Relaxed surfaces of CaPdCu4 (F-43m)

Miller indices refer to the conventional cell with roughly a = 7.0 Å. A slab's termination, or an adsorbate's site, needn't be the most stable one. Unless it was free, the lattice is the bulk crystal's, which may come from another functional.

A (111) slab (4 Ca, 16 Cu and 4 Pd atoms), relaxed in r2SCAN with the first 8 atoms held:
24
Lattice="4.962 0 0 -2.481 4.2973 0 0 0 29.7032" pbc="T T F"
Pd 0 0 13.077
Cu 2.481 1.432 13.573
Ca 0 2.865 14.09
Cu 1.232 0.711 15.613
Cu 3.73 0.711 15.613
Cu 2.481 2.875 15.613
Pd 0 2.865 17.129
Cu 0 0 17.625
Cu 0 1.42 7.575
Cu -1.251 3.587 7.575
Cu 1.251 3.587 7.575
Pd 2.481 1.432 8.731
Cu 0 2.865 9.542
Ca 0 0 10.045
Cu 2.481 0.012 11.559
Cu 1.251 2.143 11.559
Cu 3.712 2.143 11.559
Ca 2.481 1.432 18.131
Cu 0 1.425 19.681
Cu -1.247 3.585 19.681
Cu 1.247 3.585 19.681
Pd 2.481 1.432 21.077
Cu 0 2.865 21.601
Ca 0 0 22.326

A (111) slab (4 Ca, 16 Cu and 4 Pd atoms), relaxed in r2SCAN with the first 8 atoms held:
24
Lattice="4.962 0 0 -2.481 4.2973 0 0 0 29.7101" pbc="T T F"
Cu 2.481 1.432 12.058
Ca 0 2.865 12.574
Cu 1.232 0.711 14.097
Cu 3.73 0.711 14.097
Cu 2.481 2.875 14.097
Pd 0 2.865 15.613
Cu 0 0 16.109
Ca 2.481 1.432 16.626
Pd 2.481 1.432 7.873
Cu 0 2.865 8.038
Ca 0 0 8.174
Cu 2.481 0.001 10.042
Cu 1.241 2.148 10.042
Cu 3.721 2.148 10.042
Pd 0 0 11.4
Cu 0 1.442 18.154
Cu -1.232 3.576 18.154
Cu 1.232 3.576 18.154
Pd 2.481 1.432 19.643
Cu 0 2.865 20.168
Ca 0 0 20.674
Cu 2.481 0.013 22.154
Cu 1.252 2.142 22.154
Cu 3.71 2.142 22.154

A (311) slab (5 Ca, 20 Cu and 5 Pd atoms), relaxed in r2SCAN with the first 11 atoms held:
30
Lattice="4.962 0 0 -2.481 8.2286 0 0 0 24.8075" pbc="T T F"
Cu 1.249 2.616 10.691
Cu 3.713 2.616 10.691
Cu 0 6.727 10.677
Pd 2.481 5.236 10.95
Cu 2.481 0.758 11.742
Ca 0 4.488 12.537
Cu 2.481 2.987 12.792
Cu -1.249 7.104 12.807
Cu 1.249 7.104 12.807
Pd 0 1.496 13.066
Cu 2.481 5.247 13.857
Cu 0 0.026 7.701
Ca 2.481 3.657 8.12
Cu -1.238 6.402 8.608
Cu 1.238 6.402 8.608
Cu 0 2.164 8.668
Pd 2.481 0.702 8.916
Cu 0 4.49 9.585
Ca 2.481 8.211 10.48
Ca 2.481 0.721 14.569
Cu 1.247 3.401 14.932
Cu 3.715 3.401 14.932
Cu 2.481 7.397 14.939
Pd 0 5.915 15.405
Cu 0 1.486 15.953
Cu -1.195 7.935 16.939
Cu 1.195 7.935 16.939
Pd 2.481 2.184 16.952
Cu 0 3.597 16.986
Ca 2.481 5.227 17.02

A (110) slab (5 Ca, 20 Cu and 5 Pd atoms), relaxed in r2SCAN:
30
Lattice="4.962 0 0 0 7.0174 0 0 0 27.4082" pbc="T T F"
Cu 0 2.706 7.673
Ca 0 6.985 8.507
Pd 2.481 1.905 8.924
Cu 1.272 4.342 8.859
Cu 3.69 4.342 8.859
Cu 2.481 6.161 9.941
Cu 0 2.584 10.016
Pd 0 5.325 11.104
Cu 1.241 0.835 11.171
Cu 3.721 0.835 11.171
Ca 2.481 3.513 11.312
Cu 0 2.6 12.488
Cu 2.481 6.151 12.458
Pd 2.481 1.693 13.704
Cu 1.217 4.388 13.704
Cu 3.745 4.388 13.704
Ca 0 6.993 13.704
Cu 0 2.6 14.921
Cu 2.481 6.151 14.95
Ca 2.481 3.513 16.096
Cu 1.241 0.835 16.238
Cu 3.721 0.835 16.238
Pd 0 5.325 16.304
Cu 0 2.584 17.392
Cu 2.481 6.161 17.467
Pd 2.481 1.905 18.484
Cu 1.272 4.342 18.549
Cu 3.69 4.342 18.549
Ca 0 6.985 18.901
Cu 0 2.706 19.735

A (100) slab (8 Ca, 32 Cu and 8 Pd atoms), relaxed in r2SCAN with the first 20 atoms held:
48
Lattice="4.962 0 0 0 9.9241 0 0 0 29.0548" pbc="T T F"
Pd 2.481 0 11.902
Pd 2.481 4.962 11.902
Cu 0 1.232 12.785
Cu 0 3.73 12.785
Cu 0 6.194 12.785
Cu 0 8.692 12.785
Ca 2.481 2.481 13.656
Ca 2.481 7.443 13.656
Cu 1.232 0 14.527
Cu 3.73 0 14.527
Cu 1.232 4.962 14.527
Cu 3.73 4.962 14.527
Pd 0 2.481 15.411
Pd 0 7.443 15.411
Cu 2.481 1.249 16.294
Cu 2.481 3.713 16.294
Cu 2.481 6.211 16.294
Cu 2.481 8.675 16.294
Ca 0 0 17.165
Ca 0 4.962 17.165
Cu 1.207 4.962 7.674
Cu 3.755 4.962 7.674
Pd 0 2.729 8.667
Pd 0 7.195 8.667
Cu 2.481 1.248 9.246
Cu 2.481 3.654 9.235
Cu 2.481 6.27 9.235
Cu 2.481 8.676 9.246
Ca 0 0 9.915
Ca 0 4.962 10.27
Cu 1.245 2.449 11.016
Cu 3.717 2.449 11.016
Cu 1.245 7.475 11.016
Cu 3.717 7.475 11.016
Cu 1.273 2.476 18.08
Cu 3.689 2.476 18.08
Cu 1.273 7.448 18.08
Cu 3.689 7.448 18.08
Pd 2.481 4.962 18.877
Pd 2.481 0 18.971
Cu 0 3.789 19.722
Cu 0 6.136 19.722
Cu 0 1.286 19.804
Cu 0 8.638 19.804
Ca 2.481 2.682 20.828
Ca 2.481 7.242 20.828
Cu 1.273 0 21.382
Cu 3.689 0 21.382

A (331) slab (7 Ca, 28 Cu and 7 Pd atoms), relaxed in r2SCAN with the first 18 atoms held:
42
Lattice="4.962 0 0 2.481 10.8145 0 0 0 27.0778" pbc="T T F"
Cu 1.249 1.417 11.529
Cu 3.713 1.417 11.529
Cu 2.481 6.834 11.518
Pd 2.481 9.676 12.132
Cu 4.962 3.423 12.34
Ca 4.962 7.969 12.534
Cu 2.481 0.004 13.128
Cu 3.73 5.401 13.139
Cu 6.194 5.401 13.139
Pd 2.481 2.846 13.741
Cu 2.481 7.407 13.95
Ca 4.962 1.138 14.144
Cu 4.962 3.988 14.738
Cu 3.713 9.386 14.749
Cu 6.211 9.386 14.749
Pd 4.962 6.83 15.351
Cu 2.481 0.577 15.559
Ca 2.481 5.123 15.754
Cu 4.962 2.435 7.674
Cu 1.254 4.342 8.447
Cu 3.708 4.342 8.447
Pd 2.481 1.964 9.032
Ca 2.481 10.77 9.144
Cu 2.481 6.292 9.178
Cu 4.962 2.836 9.966
Cu 3.749 8.229 9.982
Cu 6.175 8.229 9.982
Pd 4.962 5.78 10.362
Cu 4.962 10.276 10.668
Ca 2.481 4.025 10.989
Cu 1.236 2.556 16.358
Cu 3.726 2.556 16.358
Cu 2.481 8.01 16.392
Pd 4.962 0.077 16.815
Cu 4.962 4.495 17.146
Ca 4.962 9.157 17.59
Cu 2.481 1.21 17.889
Cu 3.697 6.469 17.901
Cu 6.227 6.469 17.901
Pd 2.481 4.008 18.417
Ca 4.962 2.125 19.062
Cu 4.962 5.033 19.392

A (211) slab (8 Ca, 32 Cu and 8 Pd atoms), relaxed in r2SCAN with the first 18 atoms held:
48
Lattice="4.962 0 0 0 12.1545 0 0 0 25.7778" pbc="T T F"
Cu 1.232 10.632 11.106
Cu 3.73 10.632 11.106
Pd 0 1.013 11.817
Cu 2.481 2.529 11.807
Ca 0 4.051 11.817
Cu 0 8.62 11.817
Cu 1.249 6.58 12.538
Cu 3.713 6.58 12.538
Ca 2.481 0 13.249
Cu 2.481 4.568 13.249
Pd 2.481 9.116 13.249
Cu 0 10.632 13.24
Cu 1.232 2.529 13.971
Cu 3.73 2.529 13.971
Cu 0 0.517 14.682
Pd 0 5.064 14.682
Cu 2.481 6.58 14.672
Ca 0 8.103 14.682
Ca 2.481 4.112 7.312
Cu 0 2.438 7.606
Cu 2.481 8.602 7.722
Pd 2.481 1.246 7.83
Cu 1.234 6.632 8.298
Cu 3.728 6.632 8.298
Ca 0 11.904 8.588
Cu 0 4.568 8.917
Pd 0 8.983 9.039
Cu 2.481 10.569 9.009
Cu 1.237 2.526 9.687
Cu 3.725 2.526 9.687
Cu 2.481 0.489 10.348
Pd 2.481 4.996 10.26
Cu 0 6.538 10.404
Ca 2.481 8.076 10.45
Cu 1.238 10.663 15.426
Cu 3.724 10.663 15.426
Cu 0 2.459 16.092
Ca 2.481 4.086 16.079
Cu 2.481 8.581 16.158
Pd 2.481 0.896 16.311
Cu 1.206 6.644 16.854
Cu 3.756 6.644 16.854
Pd 0 9.14 17.242
Cu 0 4.562 17.453
Cu 2.481 10.506 17.489
Ca 0 12.054 17.787
Cu 1.268 2.522 18.118
Cu 3.694 2.522 18.118
